Relaxed surfaces of MnNi3O4 (Pm-3m)

Miller indices refer to the conventional cell with roughly a = 4.2 Å. A slab's termination, or an adsorbate's site, needn't be the most stable one. Unless it was free, the lattice is the bulk crystal's, which may come from another functional.

A (100) slab (6 Mn, 18 Ni and 24 O atoms), relaxed in r2SCAN+U with the first 16 atoms held:
48
Lattice="6.0084 0 0 0 6.0204 0 0 0 24.912" pbc="T T F"
Ni 2.98 0 11.393
Mn 5.984 0 11.393
O 1.478 1.505 11.393
O 4.482 1.505 11.393
Mn 2.98 3.01 11.393
Ni 5.984 3.01 11.393
O 1.478 4.515 11.393
O 4.482 4.515 11.393
O 2.974 0 13.519
O 5.978 0 13.519
Ni 1.472 1.505 13.519
Ni 4.476 1.505 13.519
O 2.974 3.01 13.519
O 5.978 3.01 13.519
Ni 1.472 4.515 13.519
Ni 4.476 4.515 13.519
Mn 5.995 0 7.078
Mn 2.991 3.01 7.078
O 1.49 1.506 7.181
O 4.495 1.504 7.181
O 1.49 4.514 7.181
O 4.495 4.516 7.181
Ni 2.995 0 7.25
Ni 6 3.01 7.25
O 5.993 0 9.24
O 2.989 3.01 9.24
O 2.984 0 9.291
Ni 1.482 1.504 9.268
Ni 4.486 1.506 9.268
O 5.988 3.01 9.291
Ni 1.482 4.516 9.268
Ni 4.486 4.515 9.268
Ni 2.965 0 15.632
O 1.463 1.503 15.634
O 4.467 1.507 15.634
Ni 5.969 3.01 15.632
O 1.463 4.517 15.634
O 4.467 4.513 15.634
Mn 5.965 0 15.679
Mn 2.96 3.01 15.679
O 2.963 0 17.689
Ni 1.463 1.508 17.717
Ni 4.467 1.502 17.717
O 5.967 3.01 17.689
Ni 1.463 4.512 17.717
Ni 4.467 4.518 17.717
O 5.963 0 17.85
O 2.959 3.01 17.85
